Relaxed structures from a DFT study of an adlayer of acac on Al/Co-terminated CoAl(110)

They can include metastable forms and reference structures, such as a clean host or a free molecule. Learned potentials proposed many of the starting structures, and made any amorphous part.

A slab (Al56C35Co56H49O14), relaxed in rev-vdW-DF2 with the first 56 atoms held:
210
Lattice="13.9062 0 0 -4.6354 11.472 0 0 0 27.5" pbc="T T F"
Al 0 0 6
Al 6.953 0 6
Co 4.635 0.819 6
Co 11.589 0.819 6
Al 2.318 1.639 6
Al 9.271 1.639 6
Co 0 2.458 6
Co 6.953 2.458 6
Al 4.635 3.278 6
Al 11.589 3.278 6
Co 2.318 4.097 6
Co 9.271 4.097 6
Al 0 4.917 6
Al 6.953 4.917 6
Co -2.318 5.736 6
Co 4.635 5.736 6
Al 2.318 6.555 6
Al 9.271 6.555 6
Co 0 7.375 6
Co 6.953 7.375 6
Al -2.318 8.194 6
Al 4.635 8.194 6
Co 2.318 9.014 6
Co 9.271 9.014 6
Al 0 9.833 6
Al 6.953 9.833 6
Co -2.318 10.653 6
Co 4.635 10.653 6
Al 3.477 0 8.007
Al 10.43 0 8.007
Co 1.159 0.819 8.007
Co 8.112 0.819 8.007
Al 5.794 1.639 8.007
Al 12.747 1.639 8.007
Co 3.477 2.458 8.007
Co 10.43 2.458 8.007
Al 1.159 3.278 8.007
Al 8.112 3.278 8.007
Co -1.159 4.097 8.007
Co 5.794 4.097 8.007
Al 3.477 4.917 8.007
Al 10.43 4.917 8.007
Co 1.159 5.736 8.007
Co 8.112 5.736 8.007
Al -1.159 6.555 8.007
Al 5.794 6.555 8.007
Co 3.477 7.375 8.007
Co 10.43 7.375 8.007
Al 1.159 8.194 8.007
Al 8.112 8.194 8.007
Co -1.159 9.014 8.007
Co 5.794 9.014 8.007
Al -3.477 9.833 8.007
Al 3.477 9.833 8.007
Co 1.159 10.653 8.007
Co 8.112 10.653 8.007
Al 4.643 3.276 9.945
Al -0.003 4.917 9.947
Al 6.951 0 10.032
Co 4.604 0.811 10.016
Co 11.597 0.825 10.028
Al 2.321 1.639 10.019
Al 9.274 1.632 9.966
Co -0.015 2.448 9.997
Co 6.97 2.468 10.004
Al 11.58 3.271 10.019
Co 2.335 4.125 10.007
Co 9.264 4.092 10.037
Al 6.962 4.916 10.02
Co 4.617 5.738 10.036
Co -2.316 5.751 10.048
Al 9.272 6.55 9.965
Al 2.308 6.562 10.03
Co -0.032 7.366 10.009
Co 6.958 7.381 10.033
Al -2.317 8.196 10.044
Al 4.638 8.194 9.953
Co 2.326 9.034 10.001
Co 9.264 9.01 10.037
Al -0.002 9.836 9.96
Al 6.957 9.83 10.035
Co 4.625 10.651 10.033
Al -4.626 11.466 9.957
Co -2.3 10.673 10.054
Co 1.042 0.838 11.897
Co 8.128 0.956 11.917
Co 10.287 2.48 11.918
Co 3.549 2.558 11.902
Al 1.209 3.212 11.944
Co 5.694 4.084 11.882
Co -1.119 4.185 11.865
Co 1.01 5.701 11.932
Co 8.137 5.865 11.92
Co 10.27 7.39 11.917
Co 3.495 7.544 11.89
Co 5.632 9.039 11.902
Co -1.043 9.097 11.937
Co 1.057 10.607 11.926
Co 8.152 10.811 11.903
Al 5.833 1.579 11.974
Al 5.859 6.47 12.033
Al 1.203 8.111 11.973
Al -3.402 9.739 12.044
Al 5.859 11.387 12.046
Al 10.48 4.83 12.075
Al 3.37 5.066 12.229
Al 12.677 1.784 12.269
Al 8 3.396 12.303
Al -1.267 6.711 12.34
Al 8.012 8.337 12.281
Al 3.355 9.961 12.338
Al 3.369 0.231 12.493
O 9.65 0.987 13.386
O 9.708 5.953 13.432
O 5.017 7.518 13.375
O -4.11 10.888 13.403
O -0.336 10.249 13.466
H 3.805 2.682 13.739
H -0.26 4.285 13.706
H 1.087 5.659 13.714
H 5.361 3.694 13.865
O 12.88 1.894 14.131
O 3.287 5.238 14.123
O 7.882 3.267 14.184
O -1.365 6.592 14.244
O 8.03 8.406 14.166
O 3.38 9.928 14.222
C 0.369 4.993 14.314
O 2.925 0.758 14.361
C 4.493 3.257 14.431
H 1.318 8.283 14.428
H 6.865 6.219 14.559
C 9.733 0.893 14.711
H 10.498 3.878 14.658
C 5.107 7.426 14.7
H -3.325 8.802 14.688
C 0.163 10.116 14.693
C -4.014 10.844 14.727
H 7.001 11.412 14.673
C 9.697 5.875 14.761
H 1.028 4.397 14.961
C 3.692 4.376 15.006
C -0.567 5.907 15.019
H 5.691 10.319 14.963
H 4.895 2.518 15.136
C 0.614 8.779 15.119
H 5.475 5.387 15.215
C 5.991 6.348 15.214
H -0.301 8.172 15.156
C 6.044 11.332 15.206
C 13.251 1.497 15.3
C 8.111 2.738 15.335
C 8.368 7.97 15.331
C -3.225 9.717 15.289
H -2.152 9.947 15.274
C 10.393 4.709 15.372
C 3.667 9.408 15.36
C 3.532 0.56 15.475
C 0.068 0.33 15.573
C 8.987 1.67 15.586
C 9.11 6.812 15.598
C 4.454 8.268 15.579
C -0.049 11.122 15.631
H 11.4 5.005 15.695
H 1.051 8.781 16.12
H 6.302 6.536 16.249
H -0.806 3.39 16.312
H 9.87 4.366 16.275
H -3.472 9.5 16.333
H 2.567 10.984 16.33
H 6.21 11.408 16.289
C 3.505 4.468 16.378
C -0.528 5.942 16.402
H 8.068 9.832 16.35
H 2.318 2.039 16.477
C 12.794 2.344 16.455
H 11.691 2.35 16.489
H 6.33 3.172 16.469
C 7.412 3.373 16.51
H 7.53 4.466 16.468
C 7.87 8.764 16.509
H 0.244 0.139 16.632
H 9.126 1.423 16.64
H 4.583 8.006 16.63
H 6.776 8.664 16.592
C 3.207 10.138 16.599
H 0.357 10.976 16.631
C 2.971 1.194 16.72
O 2.382 6.558 16.672
H 9.286 6.616 16.657
H 0.233 5.312 16.858
H 3.958 3.67 16.964
O -2.132 7.609 16.975
C 2.911 5.539 17.141
H 4.081 10.519 17.152
H 2.387 0.436 17.267
C -1.263 6.789 17.309
H 2.68 9.447 17.275
H 3.779 1.517 17.394
H -0.725 1.983 17.417
H 8.336 8.439 17.448
H 7.795 2.999 17.469
C 2.945 5.348 18.658
C -0.874 6.65 18.776
H 0.153 7.022 18.918
H 2.127 4.671 18.961
H 3.887 4.896 19.002
H -0.88 5.595 19.095
H 2.79 6.315 19.153
H -1.564 7.231 19.4

A slab (Al56C40Co56H56O16), relaxed in rev-vdW-DF2 with the first 56 atoms held:
224
Lattice="13.9062 0 0 -4.6354 11.472 0 0 0 27.5" pbc="T T F"
Al 0 0 6
Al 6.953 0 6
Co 4.635 0.819 6
Co 11.589 0.819 6
Al 2.318 1.639 6
Al 9.271 1.639 6
Co 0 2.458 6
Co 6.953 2.458 6
Al 4.635 3.278 6
Al 11.589 3.278 6
Co 2.318 4.097 6
Co 9.271 4.097 6
Al 0 4.917 6
Al 6.953 4.917 6
Co -2.318 5.736 6
Co 4.635 5.736 6
Al 2.318 6.555 6
Al 9.271 6.555 6
Co 0 7.375 6
Co 6.953 7.375 6
Al -2.318 8.194 6
Al 4.635 8.194 6
Co 2.318 9.014 6
Co 9.271 9.014 6
Al 0 9.833 6
Al 6.953 9.833 6
Co -2.318 10.653 6
Co 4.635 10.653 6
Al 3.477 0 8.007
Al 10.43 0 8.007
Co 1.159 0.819 8.007
Co 8.112 0.819 8.007
Al 5.794 1.639 8.007
Al 12.747 1.639 8.007
Co 3.477 2.458 8.007
Co 10.43 2.458 8.007
Al 1.159 3.278 8.007
Al 8.112 3.278 8.007
Co -1.159 4.097 8.007
Co 5.794 4.097 8.007
Al 3.477 4.917 8.007
Al 10.43 4.917 8.007
Co 1.159 5.736 8.007
Co 8.112 5.736 8.007
Al -1.159 6.555 8.007
Al 5.794 6.555 8.007
Co 3.477 7.375 8.007
Co 10.43 7.375 8.007
Al 1.159 8.194 8.007
Al 8.112 8.194 8.007
Co -1.159 9.014 8.007
Co 5.794 9.014 8.007
Al -3.477 9.833 8.007
Al 3.477 9.833 8.007
Co 1.159 10.653 8.007
Co 8.112 10.653 8.007
Al -0.005 0.018 9.986
Al 6.946 0.017 9.96
Co 4.649 0.807 9.961
Co 11.6 0.806 9.985
Al 2.362 1.683 10.045
Al 9.325 1.68 10.047
Co 0.034 2.443 10.045
Co 6.982 2.444 10.02
Al 4.629 3.241 9.959
Al 11.569 3.226 9.967
Co 2.307 4.119 10.024
Co 9.242 4.12 10.009
Al -0.001 4.915 10.026
Al 6.927 4.919 10.012
Co 4.618 5.738 10.016
Co 11.581 5.704 9.995
Al 2.335 6.592 9.998
Al 9.276 6.578 10.002
Co 0.008 7.361 10.018
Al 4.635 8.191 10.016
Co 2.319 9.008 10
Al 0.008 9.796 9.965
Al 6.983 9.818 9.981
Co -2.33 10.647 10.042
Co 4.649 10.666 10.012
Co 6.947 7.384 10.063
Al -2.283 8.18 10.058
Co 9.299 8.991 10.064
Co 8.12 0.83 11.889
Co -1.267 3.905 11.852
Co 5.673 3.98 11.853
Co 8.081 5.875 11.905
Co 1.156 6.003 11.918
Co 1.168 10.632 11.856
Co 8.117 10.692 11.88
Al -1.107 11.418 11.925
Co 1.207 0.816 11.958
Al 3.396 4.915 12.037
Al 10.357 4.853 12.033
Co 10.497 7.286 11.989
Co 3.533 7.441 12.015
Co 5.979 8.822 11.993
Al 3.413 9.877 11.982
Al 5.854 11.373 12.049
Co 3.887 2.278 12.118
Al 1.065 3.412 12.114
Al 7.999 3.387 12.091
Al -1.178 6.324 12.128
Co -0.841 8.803 12.081
Al -3.529 9.899 12.051
Co 10.858 2.229 12.193
Al 5.742 6.397 12.195
Al 8.196 8.307 12.844
H 0.003 10.107 12.788
Al 1.372 8.348 13.016
Al 5.741 1.185 13.151
O 4.898 10.018 13.154
Al 12.712 1.216 13.277
O 0.555 1.998 13.448
O 7.462 1.982 13.402
O 2.325 4.008 13.401
O 9.282 3.955 13.383
O -3.049 9.632 13.745
C 8.477 1.057 13.803
C 3.307 3.059 13.824
O 8.063 6.523 13.791
C -2.295 8.54 13.761
C 5.322 8.873 13.846
C 1.594 1.105 13.865
C 9.81 1.617 13.92
C 2.925 1.678 13.859
C 10.208 2.993 13.893
O 1.341 6.64 13.95
C 10.865 7.248 13.968
C 4.165 7.882 13.983
O -1.206 5.819 14.05
O 5.59 6.043 14.124
C -0.933 8.726 14.112
H 3.554 1.078 14.519
H 10.396 1.024 14.628
H 7.178 4.267 14.65
H 10.009 7.464 14.585
H -0.459 7.909 14.648
H 3.435 8.376 14.628
O 8.54 8.985 14.621
H -0.734 9.685 14.589
C -2.15 6.376 14.685
C 4.735 6.766 14.709
O 1.622 9.187 14.738
H 2.555 11.027 14.685
C 8.09 0.13 14.899
H 5.177 3.462 14.887
H 0.468 4.433 14.934
O 5.359 0.833 15.021
C 4.1 3.607 14.984
H 11.992 3.673 14.979
H 3.922 4.676 15.015
C 8.012 6.192 15.046
H -4.24 11.198 15.044
C 1.327 0.292 15.089
O 12.346 1.014 15.14
C 10.916 3.545 15.115
H 6.596 10.125 15.077
H 4.277 10.918 15.07
C 1.206 6.393 15.22
C 5.922 9.267 15.163
H -2.493 11.054 15.222
H 10.484 4.53 15.314
C 7.654 4.812 15.468
H 6.438 8.426 15.631
H 0.291 2.691 15.711
C 1.024 4.997 15.683
H 7.989 0.677 15.842
H 8.536 4.253 15.808
H 1.99 4.498 15.838
C 8.685 8.448 15.78
H 5.103 9.543 15.849
H 7.017 2.565 15.856
H 3.761 3.173 15.942
C 1.593 8.722 15.938
H 1.346 0.955 15.965
H 10.73 2.918 16.001
C 8.322 7.119 16.047
C -2.164 6.361 16.186
C 4.493 6.554 16.177
C 1.276 7.388 16.201
C 5.379 1.218 16.264
H 6.965 4.877 16.32
C 12.66 1.327 16.372
H 3.441 6.323 16.381
H -1.69 7.304 16.519
C -0.271 2.448 16.611
H 0.495 5 16.643
H -1.6 5.517 16.597
H 5.13 5.757 16.576
H 10.716 6.362 16.575
H -3.554 9.448 16.638
C 6.427 2.218 16.703
H 4.697 7.497 16.711
O -1.051 10.176 16.679
H -0.845 3.336 16.917
C 9.285 9.272 16.871
H 8.8 10.257 16.936
H 3.12 9.769 17.008
H 1.557 10.592 16.994
O 9.961 0.008 17.072
H 8.351 6.762 17.078
C 2.029 9.607 17.061
H 5.953 3.077 17.199
H 1.196 7.071 17.241
C 4.512 0.818 17.282
H 7.106 1.754 17.436
H 0.426 2.22 17.43
C -1.006 11.167 17.431
C 12.165 0.748 17.531
H 9.22 8.764 17.843
C 6.335 11.459 17.791
H 1.789 9.156 18.033
H 4.628 1.413 18.193
H -2.952 11.39 18.306
H 12.739 0.999 18.428
C -1.924 11.185 18.65
H 6.572 9.573 18.766
H -1.933 10.19 19.118
C 6.319 10.608 19.053
H 2.984 0.473 19.394
H 5.311 10.598 19.487
H 7.053 10.932 19.804

A slab (Al56C40Co56H56O16), relaxed in rev-vdW-DF2 with the first 56 atoms held:
224
Lattice="13.9062 0 0 -4.6354 11.472 0 0 0 27.5" pbc="T T F"
Al 0 0 6
Al 6.953 0 6
Co 4.635 0.819 6
Co 11.589 0.819 6
Al 2.318 1.639 6
Al 9.271 1.639 6
Co 0 2.458 6
Co 6.953 2.458 6
Al 4.635 3.278 6
Al 11.589 3.278 6
Co 2.318 4.097 6
Co 9.271 4.097 6
Al 0 4.917 6
Al 6.953 4.917 6
Co -2.318 5.736 6
Co 4.635 5.736 6
Al 2.318 6.555 6
Al 9.271 6.555 6
Co 0 7.375 6
Co 6.953 7.375 6
Al -2.318 8.194 6
Al 4.635 8.194 6
Co 2.318 9.014 6
Co 9.271 9.014 6
Al 0 9.833 6
Al 6.953 9.833 6
Co -2.318 10.653 6
Co 4.635 10.653 6
Al 3.477 0 8.007
Al 10.43 0 8.007
Co 1.159 0.819 8.007
Co 8.112 0.819 8.007
Al 5.794 1.639 8.007
Al 12.747 1.639 8.007
Co 3.477 2.458 8.007
Co 10.43 2.458 8.007
Al 1.159 3.278 8.007
Al 8.112 3.278 8.007
Co -1.159 4.097 8.007
Co 5.794 4.097 8.007
Al 3.477 4.917 8.007
Al 10.43 4.917 8.007
Co 1.159 5.736 8.007
Co 8.112 5.736 8.007
Al -1.159 6.555 8.007
Al 5.794 6.555 8.007
Co 3.477 7.375 8.007
Co 10.43 7.375 8.007
Al 1.159 8.194 8.007
Al 8.112 8.194 8.007
Co -1.159 9.014 8.007
Co 5.794 9.014 8.007
Al -3.477 9.833 8.007
Al 3.477 9.833 8.007
Co 1.159 10.653 8.007
Co 8.112 10.653 8.007
Al 7.025 0.018 9.896
Co 4.657 0.781 9.973
Co 11.605 0.809 9.995
Al 2.384 1.681 10.03
Al 9.327 1.671 10.049
Co 0.03 2.427 10.036
Co 6.972 2.426 10.048
Al 4.624 3.221 9.976
Al 11.586 3.239 9.98
Co 2.318 4.112 10.034
Co 9.25 4.106 10.007
Al 0.004 4.907 10.01
Al 6.927 4.903 10.006
Co -2.311 5.733 10.011
Co 4.618 5.724 10.041
Al 2.365 6.588 9.975
Al 9.28 6.568 9.978
Co 0.022 7.368 10.023
Al -2.288 8.194 10.035
Al 6.988 9.819 9.986
Co 4.654 10.638 10.039
Co -2.334 10.685 9.959
Al 9.258 11.463 9.958
Co 6.937 7.379 10.06
Al 4.599 8.177 10.061
Co 2.273 8.998 10.058
Co 9.291 8.972 10.05
Al -0.024 9.766 10.081
Co 1.237 0.74 11.847
Co 1.201 6.029 11.825
Co 1.222 11 11.762
Co 8.171 0.847 11.936
Co -1.251 3.999 11.856
Co 5.666 3.971 11.865
Co 8.071 5.884 11.865
Co 8.172 10.659 11.881
Al 10.368 4.876 12.006
Co 10.477 7.323 11.972
Co 5.978 8.822 11.978
Al -3.389 9.805 12
Al -1.096 11.323 12.008
Co 10.739 2.277 12.129
Al 1.056 3.4 12.078
Al 8.001 3.385 12.088
Al 3.372 4.893 12.1
Al -1.105 6.52 12.085
Al 3.295 9.843 12.06
Al 5.869 11.372 12.058
Co 3.922 2.24 12.193
Al 5.726 6.396 12.184
Co 3.436 7.402 12.212
Co 0.662 8.426 12.34
Al 8.27 8.298 12.733
H 1.375 9.924 12.867
Al 12.74 1.406 12.966
O -1.767 9.903 13.022
O 4.886 10.011 13.16
Al 5.774 1.292 13.287
O 0.639 1.906 13.279
O 2.225 3.972 13.426
O 9.251 4.019 13.357
C -1.123 8.72 13.374
O 7.514 2.011 13.462
C 1.637 1.015 13.746
O 8.228 6.524 13.73
C -2.281 7.737 13.723
C 5.435 8.896 13.835
C 8.56 1.117 13.851
C 2.93 1.652 13.918
C 3.224 3.056 13.873
C 10.212 3.11 13.872
C 9.871 1.729 13.963
O -0.907 5.891 13.981
O 5.704 5.987 14.106
Al 1.937 7.618 14.121
C 4.338 7.882 14.145
C 0.021 8.81 14.237
H -2.978 8.345 14.311
O 8.866 8.968 14.444
H 3.529 1.091 14.637
C -1.721 6.682 14.556
H 0.261 9.808 14.605
H -4.331 11.039 14.625
H 10.511 1.168 14.65
H 7.294 4.321 14.716
C 1.258 0.058 14.827
H 12.052 3.889 14.772
C 4.974 6.747 14.799
H 2.698 11.043 14.778
O 12.527 1.276 14.853
H 0.052 3.502 14.927
H 5.055 3.696 14.914
H 3.791 8.423 14.931
H 6.813 10.21 14.879
H -2.594 10.77 14.905
C 8.213 0.189 14.971
C 3.968 3.675 15.04
C 10.99 3.778 14.986
C 8.248 6.219 14.992
O 5.433 0.892 15.099
H 3.611 4.705 15.123
H 10.583 4.789 15.098
H -0.031 8.111 15.088
C 6.159 9.35 15.072
H 4.432 11.02 15.17
O 1.829 6.305 15.447
C 7.824 4.877 15.49
H 6.747 8.536 15.499
C 8.968 8.484 15.642
O 2.201 8.938 15.585
H 1.216 0.561 15.809
H 8.683 4.286 15.837
H 5.428 9.642 15.845
H 8.068 0.765 15.896
C 12.981 1.816 15.943
H 6.996 2.694 15.91
C 0.079 2.946 15.87
H 10.867 3.25 15.945
C 8.639 7.165 15.947
H 1.108 2.57 15.989
H 3.721 3.157 15.981
C -1.898 6.626 16.041
C 5.404 1.307 16.333
C 4.943 6.564 16.29
H 10.944 6.555 16.305
H 7.165 5.021 16.357
H -1.346 5.777 16.466
H -1.536 7.574 16.479
H 4.917 5.505 16.578
H -3.408 9.608 16.64
O -1.033 10.289 16.559
H -0.121 3.642 16.691
C 1.73 6.404 16.737
H 5.88 6.992 16.688
C 9.422 9.391 16.745
H 8.887 10.352 16.709
C 6.412 2.348 16.763
H 4.116 7.106 16.759
C 2.032 8.823 16.848
O 10.583 0.218 16.924
H 2.011 4.277 16.901
H 8.665 6.849 16.991
C 12.609 1.431 17.228
H 5.911 3.205 17.237
C 4.524 0.881 17.321
C 1.664 7.604 17.441
H 1.757 10.855 17.438
C -1.004 11.224 17.379
H 7.103 1.922 17.509
C 1.825 5.137 17.544
H 3.436 10.285 17.524
C 11.523 0.589 17.649
H 9.263 8.919 17.724
C 2.387 9.995 17.706
H -0.718 1.893 18.032
H 0.9 4.974 18.119
H 4.6 1.453 18.25
H 1.716 0.15 18.272
H 2.642 5.229 18.276
H 1.576 7.557 18.526
C -1.951 11.187 18.575
H 2.25 9.773 18.772
H -2.133 10.146 18.872
C 11.528 0.142 19.108
H 7.225 10.563 19.144
H 3.056 0.291 19.433
H 10.505 0.177 19.508
H 12.201 0.733 19.744
